Relaxed structures from a DFT study of randomly placed C atoms on N sites in ZrN (Fm-3m); 5.8 per 100 lattice sites, or 12% of the N sites

They can include metastable forms, forms that only their symmetry keeps from distorting, and reference structures, such as a clean host or a free molecule. Many lattices were held, and may come from another functional. Learned potentials proposed many of the starting structures, and made any amorphous part.

A periodic cell (12 C, 92 N and 104 Zr atoms), relaxed in PBEsol with the lattice free:
208
Lattice="6.8523 -9.1437 6.8596 -11.4127 -6.8421 0.013 4.5815 -6.8477 -11.4326" pbc="T T T"
N -4.564 -15.972 -9.143
Zr -4.546 -13.691 -9.133
N -2.271 -13.685 -9.138
Zr 0.009 -13.708 -9.147
N -4.537 -11.408 -9.138
Zr -2.259 -11.409 -9.137
N 0.02 -11.42 -9.14
Zr 2.297 -11.418 -9.13
N -2.276 -9.133 -9.14
Zr 0.015 -9.115 -9.139
N 2.304 -9.134 -9.139
Zr 4.58 -9.129 -9.139
N 4.586 -6.858 -9.149
Zr 2.285 -6.845 -9.144
N 0.029 -18.253 -6.861
N -4.552 -13.689 -6.85
Zr 6.874 -13.703 -6.851
N -2.258 -11.396 -6.855
Zr 0.025 -11.415 -6.858
N 2.298 -11.418 -6.856
N 6.848 -11.421 -6.853
N -4.547 -9.121 -6.854
Zr -2.268 -9.123 -6.861
N 0.008 -9.132 -6.855
Zr 2.286 -9.136 -6.852
N 4.566 -9.144 -6.861
N 2.292 -6.854 -6.86
Zr 0.007 -6.843 -6.879
Zr 4.577 -6.841 -6.86
Zr -2.265 -18.254 -6.847
Zr -4.544 -15.975 -6.846
C -2.27 -15.968 -6.849
Zr 0.005 -15.973 -6.848
N 2.303 -15.985 -6.845
Zr -2.265 -13.693 -6.845
N 0.018 -13.689 -6.846
Zr 2.293 -13.702 -6.835
N 4.572 -13.701 -6.834
C -6.837 -11.415 -6.84
Zr -4.56 -11.406 -6.847
Zr 4.57 -11.421 -6.848
Zr 2.301 -4.565 -6.85
Zr 0.017 -22.814 -4.564
C 0.02 -20.543 -4.562
Zr 2.293 -20.55 -4.57
Zr 0.017 -18.275 -4.566
N 2.306 -18.261 -4.564
Zr 4.584 -18.266 -4.554
N 6.865 -18.267 -4.571
N -4.556 -15.978 -4.551
Zr -2.268 -15.97 -4.574
N 0.017 -15.972 -4.551
Zr 2.298 -15.981 -4.562
N 4.574 -15.985 -4.569
Zr 6.858 -15.977 -4.557
N 9.145 -15.99 -4.569
Zr -4.547 -13.696 -4.565
N -2.267 -13.687 -4.554
Zr 0.012 -13.691 -4.564
N 2.288 -13.702 -4.558
Zr 4.566 -13.7 -4.553
N 6.847 -13.69 -4.566
Zr 9.154 -13.703 -4.583
Zr -6.834 -11.41 -4.56
N -4.544 -11.413 -4.553
Zr -2.266 -11.411 -4.573
N 0.012 -11.406 -4.574
Zr 2.296 -11.422 -4.577
N 4.576 -11.421 -4.573
Zr 6.855 -11.414 -4.573
N -6.84 -9.128 -4.556
Zr -4.556 -9.13 -4.571
N -2.271 -9.135 -4.574
Zr 0.01 -9.13 -4.581
N 2.291 -9.137 -4.572
Zr 4.574 -9.141 -4.574
Zr -2.277 -6.852 -4.558
N 4.582 -6.859 -4.577
N -4.564 -6.847 -4.585
N 0.008 -6.847 -4.582
Zr 2.294 -6.85 -4.561
Zr 0.002 -4.564 -4.57
N 2.284 -4.562 -4.566
N -2.274 -18.255 -4.543
Zr 0.018 -20.551 -2.272
Zr -2.269 -18.26 -2.263
N 0.01 -18.256 -2.277
Zr 2.293 -18.269 -2.276
Zr -4.544 -15.971 -2.266
N -2.27 -15.99 -2.27
Zr 0.001 -15.982 -2.269
N 2.281 -15.992 -2.285
Zr 4.586 -15.989 -2.283
C 6.864 -15.985 -2.288
N -4.537 -13.696 -2.283
Zr -2.26 -13.709 -2.271
N 0.015 -13.709 -2.28
Zr 2.29 -13.713 -2.278
N 4.57 -13.698 -2.279
Zr 6.855 -13.712 -2.279
N 9.137 -13.698 -2.276
N -6.828 -11.405 -2.263
Zr -4.555 -11.425 -2.269
N -2.276 -11.426 -2.288
Zr 0.008 -11.43 -2.271
N 2.299 -11.428 -2.29
Zr 4.583 -11.419 -2.293
N 6.865 -11.411 -2.287
N -9.115 -9.113 -2.274
Zr -6.838 -9.125 -2.277
N -4.558 -9.148 -2.284
Zr -2.278 -9.13 -2.284
N 0.008 -9.148 -2.308
Zr 2.297 -9.125 -2.288
N 4.585 -9.141 -2.29
Zr -4.568 -6.854 -2.273
C -2.283 -6.86 -2.292
C 2.304 -6.853 -2.29
Zr 4.58 -6.856 -2.291
N -6.863 -6.843 -2.289
Zr 0.011 -6.847 -2.273
Zr -2.284 -4.571 -2.282
N 0.013 -4.556 -2.286
Zr 2.301 -4.576 -2.279
Zr -0.004 -2.279 -2.283
N -2.272 -18.269 0.019
Zr 0.016 -18.287 0.015
N -4.548 -15.988 0.013
Zr -2.269 -15.985 0.02
N 0.014 -15.993 0.01
Zr 2.29 -15.989 -0.007
N 4.568 -15.984 0.006
Zr -4.549 -13.708 -0.001
N -2.271 -13.71 0.013
Zr 0.013 -13.702 0.01
N 2.297 -13.712 0.007
Zr 4.572 -13.703 -0.007
N 6.852 -13.701 0.013
Zr -6.844 -11.418 0.009
N -4.567 -11.427 0.012
Zr -2.266 -11.429 0.008
C 0.014 -11.429 0.001
Zr 2.287 -11.429 0.001
N 4.585 -11.421 -0.008
Zr 6.861 -11.421 -0.004
N -2.291 -9.151 0.008
Zr -9.129 -9.12 0.005
N -6.855 -9.139 0.004
Zr -4.573 -9.126 0.003
Zr 0.011 -9.137 0.008
N 2.314 -9.144 -0.001
Zr 4.589 -9.14 -0.01
C -4.574 -6.851 0.015
Zr -2.281 -6.855 0
N 4.596 -6.858 -0.002
N -9.14 -6.846 0.014
Zr -6.848 -6.843 0.002
C 0.016 -6.842 0.014
Zr 2.298 -6.849 -0.005
N -6.841 -4.552 0.011
Zr -4.559 -4.579 0.005
N -2.274 -4.555 0.021
Zr 0.006 -4.576 0.004
N 2.288 -4.555 0.012
Zr -2.28 -2.276 -0.012
N 0.006 -2.281 0.014
Zr -2.27 -18.266 2.305
Zr -4.543 -15.983 2.29
N -2.266 -15.987 2.308
Zr 0.006 -15.997 2.292
N -4.55 -13.697 2.277
Zr -2.268 -13.707 2.294
N 0.013 -13.722 2.305
Zr 2.294 -13.712 2.287
N 4.575 -13.708 2.275
N -6.844 -11.415 2.287
Zr -4.567 -11.417 2.288
N -2.291 -11.422 2.302
Zr 0.005 -11.42 2.287
N 2.301 -11.427 2.288
Zr 4.586 -11.422 2.3
N 6.867 -11.429 2.283
Zr -6.86 -9.125 2.308
N -4.567 -9.144 2.293
Zr -2.264 -9.137 2.301
C 0.008 -9.137 2.302
Zr 2.28 -9.138 2.283
N 4.584 -9.139 2.27
Zr 0.007 -6.855 2.289
Zr 4.576 -6.857 2.297
N -2.287 -6.85 2.318
N 2.297 -6.849 2.3
N 0 -4.552 2.296
Zr 2.287 -4.563 2.295
N -4.551 -15.986 4.578
Zr -2.278 -15.977 4.586
Zr -4.564 -13.698 4.582
N -2.259 -13.695 4.575
Zr 0.016 -13.707 4.589
N 2.282 -13.7 4.574
Zr -2.279 -11.418 4.587
N -0.003 -11.427 4.6
Zr 2.299 -11.417 4.576
C 4.571 -11.426 4.574
Zr 0.005 -9.138 4.572
N 2.285 -9.137 4.572
Zr 4.575 -9.138 4.569
C 4.561 -6.852 4.568

A periodic cell (12 C, 92 N and 104 Zr atoms), relaxed in PBEsol with the lattice free:
208
Lattice="-11.4173 0.001 -6.8328 -4.5883 9.1357 9.1447 4.5865 9.1344 -9.1443" pbc="T T T"
N -6.838 9.137 -13.685
Zr -4.554 9.131 -13.699
C -9.107 4.575 -11.397
N -6.821 6.871 -11.405
Zr -4.542 6.863 -11.412
Zr -6.826 9.147 -11.406
N -4.547 9.136 -11.411
Zr -2.266 9.133 -11.423
N 0.021 9.143 -11.42
N -9.111 9.157 -11.41
Zr -9.108 11.435 -11.404
N -6.834 11.419 -11.398
Zr -4.553 11.417 -11.417
Zr -9.142 4.564 -9.121
N -6.834 4.587 -9.11
N -9.108 6.858 -9.108
Zr -6.825 6.863 -9.124
N -4.547 6.859 -9.132
Zr -2.27 6.85 -9.134
Zr -9.134 9.147 -9.118
N -6.829 9.135 -9.127
Zr -4.544 9.14 -9.125
N -2.262 9.131 -9.141
Zr 0.016 9.137 -9.146
N 2.298 9.134 -9.142
N -9.113 11.429 -9.129
Zr -6.831 11.417 -9.12
N -4.552 11.421 -9.135
Zr -2.271 11.419 -9.137
Zr -9.114 13.709 -9.118
N -6.831 13.697 -9.117
Zr -2.269 4.553 -6.855
N -2.287 6.844 -6.85
N 2.305 6.862 -6.863
Zr -2.27 9.144 -6.859
N 0.021 9.148 -6.87
Zr 2.3 9.147 -6.861
Zr -9.136 11.42 -6.851
C -2.273 11.415 -6.865
Zr 0 11.433 -6.863
N -4.574 13.7 -6.862
Zr -2.276 13.698 -6.851
N -11.417 2.279 -6.812
Zr -9.14 2.285 -6.821
N -6.861 2.284 -6.827
Zr -11.418 4.564 -6.825
N -9.134 4.569 -6.819
Zr -6.855 4.568 -6.833
N -4.571 4.575 -6.839
Zr 0.01 6.846 -6.842
N -11.418 6.853 -6.802
Zr -9.134 6.853 -6.829
N -6.855 6.851 -6.845
Zr -4.571 6.852 -6.848
N -9.132 9.137 -6.833
Zr -6.849 9.138 -6.845
N -4.56 9.127 -6.842
N -11.414 11.429 -6.831
N -6.855 11.422 -6.839
Zr -4.549 11.411 -6.85
N 2.304 11.421 -6.85
Zr -11.413 13.711 -6.837
N -9.137 13.701 -6.835
Zr -6.857 13.703 -6.842
Zr -9.138 15.987 -6.834
N -6.85 15.987 -6.85
Zr -11.419 18.261 -6.823
N -9.134 2.283 -4.551
Zr -6.859 2.289 -4.553
N -4.582 2.298 -4.551
N -6.866 4.566 -4.562
Zr -4.595 4.58 -4.557
N -2.324 4.566 -4.563
Zr 0.002 4.565 -4.563
N -4.574 6.848 -4.562
Zr -2.273 6.838 -4.565
Zr 2.286 6.849 -4.568
N -9.149 6.855 -4.554
Zr -6.862 6.854 -4.558
C 0.001 6.87 -4.57
Zr -9.136 9.138 -4.554
N -6.853 9.137 -4.559
Zr -4.576 9.118 -4.562
N -2.293 9.112 -4.574
Zr 0.006 9.139 -4.563
N -9.135 11.424 -4.571
Zr -6.861 11.412 -4.565
N -4.584 11.398 -4.567
Zr -2.278 11.42 -4.571
N 0.031 11.432 -4.582
N -11.413 13.71 -4.557
Zr -9.135 13.705 -4.561
N -6.861 13.693 -4.559
Zr -4.557 13.709 -4.574
C -2.274 13.708 -4.573
Zr -0.001 13.709 -4.571
Zr -6.847 15.985 -4.56
C -4.571 15.992 -4.569
Zr -11.415 2.281 -4.531
N -11.416 4.567 -4.532
Zr -9.137 4.571 -4.539
Zr -11.427 6.85 -4.525
N -11.424 9.13 -4.54
Zr -11.416 11.419 -4.531
Zr -11.419 15.995 -4.545
N -9.145 15.982 -4.548
N -6.856 2.285 -2.283
Zr -4.579 2.291 -2.277
N -2.302 2.28 -2.274
Zr -0.008 2.275 -2.283
N -13.702 4.566 -2.257
Zr -11.418 4.559 -2.25
N -9.141 4.565 -2.26
Zr -6.864 4.568 -2.287
N -4.58 4.566 -2.28
Zr -2.278 4.553 -2.271
C -0.004 4.558 -2.252
Zr -13.696 6.832 -2.257
N -11.418 6.845 -2.255
Zr -9.14 6.842 -2.275
Zr -4.583 6.845 -2.277
N -2.307 6.836 -2.276
N -6.863 6.855 -2.273
Zr -0.001 6.851 -2.283
N -13.71 9.108 -2.254
N -9.142 9.125 -2.273
Zr -6.864 9.14 -2.274
N -4.584 9.129 -2.281
Zr -2.275 9.139 -2.278
C 0.01 9.144 -2.282
C -11.423 11.416 -2.265
Zr -9.14 11.422 -2.264
N -6.84 11.422 -2.286
Zr -4.549 11.411 -2.289
C -2.283 11.419 -2.273
Zr -0.001 11.427 -2.291
Zr -11.423 13.7 -2.26
N -9.121 13.719 -2.277
Zr -6.85 13.7 -2.28
N -4.576 13.698 -2.282
Zr -2.284 13.7 -2.298
N 0.015 13.717 -2.284
N -6.849 15.981 -2.269
Zr -4.565 15.992 -2.299
N -2.275 16.002 -2.273
Zr 0.008 15.985 -2.284
Zr -11.422 9.145 -2.25
Zr -13.716 11.423 -2.247
N -4.565 2.284 0.001
Zr -2.28 2.285 0.012
Zr -9.141 4.563 0.01
N -6.863 4.574 -0.01
Zr -4.581 4.574 0
N -2.294 4.566 0.013
Zr -11.428 6.842 0.017
N -9.144 6.842 0.006
Zr -2.285 6.843 0.012
N -13.714 6.853 0.025
Zr -6.861 6.853 0.002
N -4.573 6.854 0.009
Zr -13.721 9.126 0.028
N -11.436 9.126 0.034
Zr -9.142 9.145 0.013
N -6.852 9.13 0.012
Zr -4.571 9.126 0.002
N -2.289 9.131 0.02
Zr -0.001 9.141 -0.01
Zr -11.418 11.423 0.017
C -9.138 11.421 0.021
Zr -6.867 11.42 0.006
N -4.562 11.414 -0.006
Zr -2.276 11.42 -0.007
Zr -9.135 13.698 0.016
N -6.847 13.709 0.002
Zr -4.563 13.703 0.008
N -2.276 13.71 0.005
N -4.571 15.99 0
Zr -2.286 15.992 0.005
N -0.007 15.983 0
N -13.724 11.406 0.052
N -4.563 4.572 2.286
Zr -2.279 4.567 2.295
Zr -4.571 6.842 2.288
Zr -9.147 6.854 2.306
N -6.855 6.871 2.279
N -2.291 6.85 2.292
N -13.72 9.14 2.306
Zr -11.436 9.136 2.309
N -9.148 9.14 2.298
Zr -6.864 9.149 2.293
N -4.577 9.119 2.286
Zr -2.291 9.127 2.301
Zr -9.161 11.426 2.295
N -6.87 11.414 2.296
Zr -4.575 11.417 2.301
N -2.282 11.406 2.286
C -4.582 13.701 2.269
Zr -2.299 13.699 2.306
Zr -6.871 6.85 4.574
N -4.559 6.848 4.575
N -11.445 9.145 4.586
Zr -9.156 9.129 4.582
N -6.869 9.148 4.578
Zr -4.582 9.131 4.577
Zr -6.871 11.428 4.582
C -4.597 11.391 4.579
Zr -6.87 9.146 6.865
N -4.587 9.12 6.868

A periodic cell (12 C, 92 N and 104 Zr atoms), relaxed in PBEsol with the lattice free:
208
Lattice="0.0007 -9.1355 9.1357 -4.5832 9.1601 9.16 -13.6838 -2.273 -2.2741" pbc="T T T"
N -13.686 -2.275 0.013
Zr -11.415 -2.284 0.01
N -9.144 -2.274 0.011
N -11.419 -0.016 0.014
C -6.844 0.011 0.013
N -2.27 -0.009 0.011
N -13.686 -4.552 2.298
Zr -11.415 -4.566 2.286
N -9.14 -4.555 2.3
Zr -13.689 -2.268 2.293
N -11.403 -2.283 2.288
Zr -9.122 -2.275 2.286
N -6.848 -2.272 2.297
Zr -4.571 -2.275 2.29
N -2.303 -2.277 2.284
N -13.697 0.012 2.303
Zr -11.419 0.019 2.305
N -9.129 0.002 2.306
Zr -6.84 0.015 2.279
N -4.559 0.006 2.309
Zr -2.282 0.009 2.296
Zr -13.69 2.297 2.296
C -11.416 2.297 2.307
Zr -4.563 2.292 2.295
N -2.295 2.29 2.298
Zr -13.676 -9.127 4.587
N -13.681 -6.83 4.582
Zr -11.404 -6.839 4.566
N -9.127 -6.845 4.574
Zr -6.847 -6.849 4.576
N -11.397 -4.561 4.568
Zr -9.124 -4.557 4.581
N -6.848 -4.569 4.582
Zr -4.572 -4.554 4.582
N -2.296 -4.567 4.579
Zr -13.676 -4.547 4.577
N -13.687 -2.263 4.579
Zr -11.42 -2.28 4.568
N -9.138 -2.27 4.571
Zr -6.849 -2.276 4.597
N -4.558 -2.273 4.569
Zr -2.275 -2.28 4.575
N -15.961 0.023 4.594
Zr -13.68 0.021 4.585
N -11.401 0.013 4.594
Zr -9.128 0.019 4.595
N -6.851 0.015 4.574
Zr -4.574 0.007 4.59
N -2.292 0.007 4.573
Zr -15.975 2.31 4.578
N -13.702 2.306 4.585
Zr -11.42 2.308 4.576
N -9.136 2.301 4.599
Zr -6.849 2.303 4.602
N -4.564 2.294 4.571
Zr -2.285 2.292 4.587
N -15.974 4.594 4.593
Zr -13.693 4.59 4.59
N -11.414 4.6 4.598
Zr -9.14 4.58 4.594
N -9.13 -9.133 6.846
N -11.404 -6.836 6.839
N -6.847 -6.838 6.845
Zr -13.669 -11.396 6.863
C -13.684 -9.122 6.865
Zr -11.425 -9.132 6.855
Zr -6.829 -9.131 6.864
Zr -13.693 -6.852 6.87
Zr -4.563 -6.857 6.858
Zr -9.123 -6.847 6.875
N -2.28 -6.834 6.851
N -13.696 -4.551 6.857
N -9.13 -4.56 6.855
N -4.553 -4.557 6.862
Zr -2.278 -4.555 6.861
Zr -11.421 -4.545 6.869
Zr -6.838 -4.546 6.874
Zr -13.702 -2.261 6.879
N -11.412 -2.258 6.856
Zr -9.114 -2.266 6.868
C -6.848 -2.273 6.868
Zr -4.576 -2.267 6.859
N -2.275 -2.275 6.862
Zr -15.971 0.024 6.874
N -13.698 0.027 6.863
Zr -11.427 0.02 6.874
N -9.147 0.017 6.872
Zr -6.846 0.016 6.874
N -4.547 0.023 6.874
Zr -2.271 0.008 6.854
N -15.98 2.308 6.861
Zr -13.704 2.311 6.889
N -11.416 2.297 6.874
Zr -9.12 2.301 6.884
C -6.853 2.308 6.875
Zr -4.58 2.307 6.86
Zr -15.994 4.59 6.876
N -13.71 4.604 6.867
Zr -11.422 4.582 6.897
N -9.137 4.589 6.872
Zr -6.85 4.587 6.866
N -4.567 4.594 6.862
N -15.972 6.874 6.888
Zr -13.706 6.883 6.892
N -6.854 6.882 6.885
Zr -13.702 -9.125 9.139
Zr -9.117 -9.115 9.14
Zr -4.567 -9.124 9.138
Zr -2.261 -6.851 9.134
C -9.126 -6.834 9.145
Zr -6.852 -6.84 9.133
Zr -9.134 -4.554 9.147
N -2.287 -4.554 9.145
C -11.411 -4.548 9.143
Zr -4.56 -4.546 9.144
Zr -6.836 -2.26 9.141
Zr -2.284 -2.265 9.143
N -11.394 0.022 9.15
Zr -9.125 0.03 9.148
N -2.299 0.016 9.141
N -4.58 6.869 9.147
N -13.72 -6.846 9.151
Zr -11.411 -6.838 9.151
N -4.555 -6.825 9.151
Zr -13.691 -4.549 9.155
N -6.832 -4.543 9.162
Zr -15.973 -2.27 9.161
C -13.703 -2.265 9.154
Zr -11.424 -2.273 9.159
N -4.555 -2.271 9.158
N -9.121 -2.244 9.162
N -15.991 0.015 9.158
Zr -13.693 0.024 9.16
N -6.854 0.026 9.173
Zr -4.575 0.009 9.154
Zr -15.988 2.317 9.167
C -13.703 2.308 9.158
Zr -11.424 2.316 9.169
N -9.126 2.302 9.169
Zr -6.839 2.314 9.15
N -4.557 2.29 9.15
N -15.998 4.61 9.159
Zr -13.695 4.59 9.163
C -11.418 4.599 9.165
Zr -9.151 4.585 9.163
N -6.858 4.602 9.156
Zr -4.573 4.576 9.166
Zr -11.429 6.883 9.155
N -9.126 6.875 9.17
Zr -6.846 6.874 9.16
Zr -9.133 -6.838 11.426
N -6.833 -6.829 11.432
N -13.71 -4.551 11.448
Zr -11.417 -4.552 11.426
N -4.575 -4.563 11.423
Zr -2.309 -4.564 11.43
Zr -15.989 -4.543 11.445
N -9.123 -4.535 11.449
Zr -6.84 -4.545 11.437
Zr -13.7 -2.259 11.432
Zr -9.128 -2.251 11.441
N -6.864 -2.267 11.446
Zr -4.592 -2.276 11.445
N -2.314 -2.283 11.429
Zr -15.987 0.027 11.441
Zr -11.417 0.033 11.426
N -9.145 0.028 11.428
Zr -6.865 0.013 11.448
N -4.587 0.008 11.436
Zr -13.7 2.317 11.431
Zr -9.139 2.31 11.446
Zr -4.592 2.311 11.437
Zr -11.432 4.595 11.435
Zr -6.862 4.594 11.449
C -4.591 4.584 11.438
Zr -4.602 6.86 11.441
N -15.984 -2.258 11.451
N -11.408 -2.246 11.451
N -13.702 0.028 11.46
N -15.986 2.308 11.457
N -11.416 2.31 11.462
N -6.87 2.298 11.454
N -9.153 4.598 11.457
Zr -4.582 -4.553 13.708
N -2.302 -4.557 13.71
N -6.866 -4.543 13.716
Zr -15.971 -2.255 13.736
N -13.695 -2.256 13.741
Zr -11.424 -2.255 13.728
N -9.142 -2.27 13.722
Zr -6.853 -2.258 13.736
N -4.579 -2.267 13.722
N -15.973 0.035 13.724
Zr -13.702 0.03 13.732
N -11.429 0.027 13.71
Zr -9.144 0.028 13.732
N -6.856 0.028 13.727
Zr -4.577 0.016 13.715
N -9.144 2.323 13.729
Zr -6.857 2.31 13.735
N -4.58 2.296 13.721
Zr -4.59 4.588 13.712
N -11.426 -2.268 15.997
Zr -4.575 -2.266 15.999
Zr -9.14 -2.244 16.015
C -9.132 0.029 16.012
Zr -6.865 0.034 16.013
N -4.565 0.014 16
